Relaxed structures: Si0.125Ge0.875/AlP0.8125Sb0.1875 on AlAs0.5P0.5(110)

Each layer is strained to the substrate's lattice, and an alloy is one quasirandom cell.

Bulk Si0.125Ge0.875, strained in its (110) plane (28 Ge and 4 Si atoms), relaxed in r2SCAN+rVV10:
32
Lattice="7.8687 0 0 0 11.128 0 0 0 7.9887" pbc="T T T"
Si 0.006 0.032 1.025
Ge 3.929 0.012 0.999
Ge 1.964 4.159 1.002
Ge 5.905 4.161 1.002
Ge 0.005 5.575 0.999
Ge 3.929 5.57 1.001
Ge 1.936 9.759 1.004
Ge 5.933 9.761 1.004
Si 0.009 1.365 2.977
Ge 3.925 1.386 3.004
Ge 1.935 2.782 3.019
Ge 5.933 2.751 2.995
Ge 0.009 6.95 3.004
Ge 3.925 6.954 3.001
Ge 1.964 8.382 3.02
Ge 5.905 8.351 2.996
Ge 0.027 0.008 4.964
Si 1.959 4.156 4.988
Ge 5.91 4.153 4.988
Ge 0.027 5.546 4.993
Ge 3.908 5.54 4.99
Si 1.961 9.74 4.989
Ge 5.907 9.738 4.99
Ge 3.907 11.111 4.992
Ge 0.009 1.36 7.009
Ge 3.924 1.385 6.982
Ge 1.96 2.804 6.965
Ge 5.907 2.773 6.99
Ge 0.009 6.95 6.982
Ge 3.925 6.957 6.985
Ge 1.959 8.389 6.967
Ge 5.91 8.358 6.992

Bulk AlP0.8125Sb0.1875, strained in its (110) plane (AlP0.8125Sb0.1875), relaxed in r2SCAN+rVV10:
{"group": "Pmm2", "cell": {"a": 7.869, "b": 7.934, "c": 11.128}, "sites": [["Al", "2e", 0.2499, 0, 0.9771], ["Al", "2e", 0.267, 0, 0.4904], ["Al", "2f", 0.2512, 0.5, 0.5058], ["Al", "2f", 0.2526, 0.5, 0.0032], ["Al", "2g", 0, 0.2679, 0.26], ["Al", "2g", 0, 0.2706, 0.7568], ["Al", "2h", 0.5, 0.2542, 0.7461], ["Al", "2h", 0.5, 0.2708, 0.2575], ["P", "1b", 0, 0.5, 0.1255], ["P", "1b", 0, 0.5, 0.6244], ["P", "1c", 0.5, 0, 0.6254], ["P", "1d", 0.5, 0.5, 0.1249], ["P", "1d", 0.5, 0.5, 0.6252], ["P", "4i", 0.2528, 0.2587, 0.3792], ["P", "4i", 0.2535, 0.2603, 0.8716], ["Sb", "1a", 0, 0, 0.1259], ["Sb", "1a", 0, 0, 0.626], ["Sb", "1c", 0.5, 0, 0.126]]}

A superlattice of the two layers (32 Al, 56 Ge, 26 P, 6 Sb and 8 Si atoms), relaxed in r2SCAN:
128
Lattice="7.8687 0 0 0 11.128 0 0 0 31.8459" pbc="T T T"
Ge 3.919 0.044 0.984
Si 0.014 0.089 1.011
Ge 1.963 4.184 0.979
Ge 5.905 4.189 1.032
Ge 0.007 5.597 1.023
Ge 3.927 5.591 1.036
Ge 1.921 9.792 1.024
Ge 5.946 9.795 0.97
Si 0.007 1.459 2.957
Ge 3.929 1.48 2.976
Ge 1.935 2.876 3.033
Ge 0.006 7.066 2.985
Ge 3.928 7.072 2.986
Ge 5.905 8.481 3.025
Ge 5.935 2.852 3.05
Ge 1.963 8.498 3.076
Ge 0.028 0.101 4.958
Ge 3.907 0.078 4.984
Si 1.959 4.249 5
Ge 5.91 4.247 5.031
Ge 0.026 5.644 4.978
Ge 3.909 5.637 4.977
Si 1.961 9.836 5.037
Ge 5.908 9.834 5.028
Ge 0.01 1.457 7.008
Ge 3.924 1.482 6.982
Ge 1.961 2.904 6.985
Ge 5.908 2.869 7.025
Ge 0.011 7.04 6.982
Ge 3.924 7.048 6.985
Ge 5.91 8.449 7.021
Ge 1.959 8.481 7.001
Si 0.007 0.127 9.014
Ge 3.928 0.107 8.994
Ge 1.964 4.252 9.019
Ge 5.906 4.255 9.021
Ge 0.006 5.669 8.995
Ge 3.929 5.664 8.996
Ge 1.935 9.851 9.021
Ge 5.934 9.854 9.022
Si 0.01 1.459 10.963
Ge 3.926 1.479 11.004
Ge 5.934 2.845 11.01
Ge 1.935 2.876 11.045
Ge 0.01 7.039 11.005
Ge 3.925 7.046 10.996
Ge 5.905 8.444 11.018
Ge 1.964 8.472 11.035
Ge 0.029 0.117 12.951
Ge 3.906 0.093 13.002
Si 1.96 4.255 13.024
Ge 5.909 4.255 12.997
Ge 3.908 5.644 12.99
Ge 0.027 5.655 13.007
Si 1.961 9.844 12.994
Ge 5.907 9.843 13.008
Ge 5.901 2.802 14.949
Ge 1.964 8.412 14.918
Ge 0.007 1.385 15.042
Ge 1.966 2.828 14.973
Ge 3.925 6.97 15.042
Ge 5.904 8.393 14.968
Ge 3.926 1.388 15.067
Ge 0.009 6.972 15.058
P 5.901 4.102 16.913
P 1.968 9.658 16.924
P 1.967 4.107 16.973
Al 0.006 5.444 16.993
Al 3.928 5.447 16.986
P 5.9 9.652 16.979
Al 0.012 11.015 17.014
Al 3.922 11.017 17.029
Al 5.901 2.615 18.743
Al 1.967 8.155 18.736
Al 5.901 8.117 18.787
P 0.028 1.353 18.899
P 3.905 1.355 18.909
Al 1.967 2.742 18.918
P 0.025 6.814 18.919
P 3.909 6.814 18.916
Al 3.936 0.172 20.948
Al 7.867 0.172 20.945
P 1.967 4.085 20.932
Sb 5.902 4.078 20.895
Sb 1.967 9.643 20.883
Sb 5.901 9.643 20.897
Al 0.135 5.583 20.953
Al 3.799 5.583 20.952
Al 1.967 2.738 22.937
P 0.027 1.345 23.004
P 3.908 1.346 23.001
P 0.021 6.832 22.987
P 3.913 6.832 22.988
Al 1.967 8.185 23.047
Al 5.902 8.158 23.031
Al 5.902 2.625 23.052
P 1.966 4.091 24.876
P 5.902 4.097 24.875
Al 0.009 5.419 24.889
Al 3.925 5.418 24.893
P 5.902 9.65 24.873
P 1.967 9.654 24.874
Al 0.019 11.009 24.899
Al 3.915 11.008 24.889
Al 5.902 2.622 26.697
Al 1.968 8.178 26.695
Al 5.901 8.152 26.71
P 0.026 1.341 26.804
P 3.908 1.345 26.783
Al 1.967 2.737 26.814
P 0.02 6.829 26.798
P 3.914 6.826 26.805
Al 3.935 0.161 28.837
P 1.966 4.084 28.805
Sb 5.903 4.076 28.845
Al 0.136 5.575 28.836
Sb 1.97 9.636 28.847
Sb 5.899 9.637 28.834
Al 7.868 0.153 28.866
Al 3.799 5.579 28.852
Al 1.965 2.774 30.826
P 0.028 1.364 30.927
P 3.907 1.391 30.866
P 0.025 6.854 30.865
P 3.909 6.866 30.887
Al 5.903 2.64 31.005
Al 1.959 8.205 31.02
Al 5.909 8.166 30.973
